Relaxed structures: R-3 YI3(0001) on Pnma Cd2GeAs4(100)

2 cells of YI3(0001) on 1 of Cd2GeAs4(100), with [1-210] along [010]; the film is strained by −1.2% and −2.1% in the plane and +1.1% along its normal. The learned potential PET-MAD placed the film on the substrate, for up to three pairs of terminations. DFT then relaxed up to 6 Å on each side of the interface, with the rest of the substrate held and the rest of the film rigid, and the same atoms of each slab alone.

The interface (56 As, 28 Cd, 14 Ge, 36 I and 12 Y atoms), relaxed in r2SCAN+rVV10:
146
Lattice="7.4164 0 0 0 12.7301 0 0 0 57.6" pbc="T T F"
As 1.854 12.379 6.643
Ge 5.564 5.443 6.816
As 1.857 5.374 6.93
As 7.34 8.62 7.249
As 3.788 8.623 7.253
Cd 0.331 1.641 7.544
Cd 3.379 1.635 7.549
As 3.714 4.215 8.01
As 7.415 4.215 8.009
Ge 1.857 7.505 8.216
Cd 0.101 11.1 8.284
Cd 3.604 11.102 8.287
As 5.566 0.368 8.422
As 5.563 7.472 8.438
As 1.854 0.993 10.503
Cd 0.178 4.727 10.59
Cd 3.529 4.726 10.591
As 1.855 6.883 10.604
Ge 5.564 1.029 10.726
As 3.794 10.509 10.955
As 7.333 10.507 10.956
As 0.098 2.228 11.617
As 3.61 2.228 11.617
Ge 1.854 11.678 11.868
As 5.562 5.852 11.967
Cd 3.898 8.021 11.959
Cd 7.226 8.021 11.959
As 5.562 11.749 12.121
As 1.854 5.384 14.079
Cd 0.19 1.656 14.241
Cd 3.518 1.656 14.241
As 1.854 12.217 14.232
Ge 5.562 5.313 14.332
As 3.806 8.593 14.582
As 7.318 8.593 14.582
As 0.098 4.137 15.233
As 3.61 4.137 15.233
Ge 1.854 7.417 15.483
As 5.562 0.513 15.583
Cd 3.898 11.075 15.574
Cd 7.226 11.075 15.574
As 5.562 7.346 15.736
As 1.854 0.981 17.694
As 1.854 6.878 17.848
Ge 5.562 1.052 17.947
Cd 0.19 4.71 17.856
Cd 3.518 4.71 17.856
As 3.806 10.502 18.198
As 7.318 10.502 18.198
As 0.098 2.228 18.848
As 3.61 2.228 18.848
Ge 1.854 11.678 19.099
As 5.562 5.852 19.198
Cd 3.898 8.021 19.189
Cd 7.226 8.021 19.189
As 5.562 11.749 19.351
As 1.854 5.384 21.309
Cd 0.19 1.656 21.472
Cd 3.518 1.656 21.472
As 1.854 12.217 21.463
Ge 5.562 5.313 21.562
As 3.806 8.593 21.813
As 7.318 8.593 21.813
As 0.098 4.137 22.463
As 3.61 4.137 22.463
Ge 1.854 7.417 22.714
As 5.562 0.513 22.813
Cd 3.898 11.075 22.804
Cd 7.226 11.075 22.804
As 5.562 7.346 22.966
As 1.854 0.981 24.925
Cd 0.19 4.71 25.087
Cd 3.518 4.71 25.087
As 1.854 6.878 25.078
Ge 5.562 1.052 25.177
As 3.806 10.502 25.428
As 7.318 10.502 25.428
As 0.103 2.222 26.084
As 3.605 2.222 26.088
Ge 1.855 11.688 26.339
As 5.557 5.837 26.439
Cd 3.911 8.02 26.437
Cd 7.202 8.011 26.402
As 5.563 11.728 26.555
Cd 7.27 1.528 28.701
Cd 3.82 1.581 28.726
As 1.856 12.31 28.657
As 1.853 5.221 28.756
Ge 5.559 5.281 28.818
As 7.402 8.566 29.009
As 3.766 8.538 29.069
Cd 7.037 11.114 29.526
Cd 4.061 11.099 29.566
As 0.048 4.025 29.714
As 3.658 4.065 29.79
Ge 1.85 7.416 30.176
As 5.616 7.376 30.163
As 5.545 0.407 30.424
I 0.417 0.245 33.373
I 4.015 2.424 33.407
I 0.382 4.608 33.375
I 4.032 6.634 33.449
I 0.295 8.784 33.37
I 4.087 10.9 33.384
Y 2.84 0.289 35.16
Y 2.796 4.529 35.195
Y 6.513 6.653 35.17
Y 6.552 10.917 35.162
I 5.286 0.271 36.927
I 1.602 2.387 36.944
I 5.262 4.566 36.946
I 5.335 8.797 36.932
I 1.579 10.917 36.927
I 1.532 6.632 36.954
I 0.275 0.298 40.386
I 4.069 2.453 40.386
I 0.356 4.49 40.385
I 3.984 6.663 40.386
I 0.361 8.818 40.386
I 4.064 10.855 40.385
Y 6.506 2.42 42.173
Y 2.799 4.53 42.154
Y 2.798 8.785 42.173
Y 6.508 10.896 42.154
I 5.324 0.288 43.943
I 1.534 2.459 43.942
I 5.236 4.498 43.942
I 1.615 6.653 43.943
I 5.242 8.824 43.942
I 1.528 10.863 43.942
I 0.339 0.32 47.398
I 4.048 2.381 47.398
I 0.267 4.538 47.398
I 4.047 6.685 47.398
I 0.34 8.746 47.398
I 3.975 10.904 47.398
Y 2.779 0.296 49.169
Y 6.488 2.406 49.164
Y 6.487 6.662 49.169
Y 2.78 8.771 49.164
I 5.226 0.325 50.937
I 1.518 2.382 50.933
I 5.306 4.533 50.945
I 1.517 6.69 50.937
I 5.226 8.748 50.933
I 1.597 10.898 50.945

The strained slab of R-3 YI3(0001) alone (36 I and 12 Y atoms), relaxed in r2SCAN+rVV10:
48
Lattice="7.4164 0 0 0 12.7301 0 0 0 30.72" pbc="T T F"
I 0.362 0.264 6.584
I 3.996 2.421 6.582
I 0.365 4.57 6.585
I 4.073 6.628 6.585
I 0.289 8.785 6.584
I 4.071 10.933 6.582
Y 2.809 0.29 8.348
Y 2.807 4.548 8.36
Y 6.517 6.655 8.351
Y 6.515 10.913 8.356
I 5.249 0.267 10.122
I 1.619 2.416 10.126
I 5.252 4.572 10.124
I 1.54 6.631 10.126
I 5.329 8.782 10.127
I 1.543 10.941 10.122
I 0.262 0.305 13.579
I 4.056 2.459 13.578
I 0.342 4.497 13.577
I 3.97 6.67 13.579
I 0.347 8.825 13.578
I 4.051 10.862 13.577
Y 2.786 4.537 15.347
Y 6.494 10.902 15.347
Y 6.493 2.427 15.366
Y 2.784 8.792 15.366
I 5.31 0.294 17.136
I 1.52 2.465 17.135
I 5.222 4.504 17.135
I 1.602 6.659 17.136
I 5.228 8.831 17.135
I 1.514 10.869 17.135
I 0.325 0.327 20.591
I 4.034 2.388 20.59
I 0.253 4.545 20.591
I 4.034 6.692 20.591
I 0.326 8.753 20.59
I 3.962 10.91 20.591
Y 2.765 0.303 22.361
Y 6.474 2.412 22.357
Y 6.473 6.668 22.361
Y 2.766 8.777 22.357
I 5.212 0.332 24.13
I 1.504 2.389 24.126
I 5.292 4.539 24.138
I 1.504 6.697 24.13
I 5.212 8.754 24.126
I 1.584 10.904 24.138
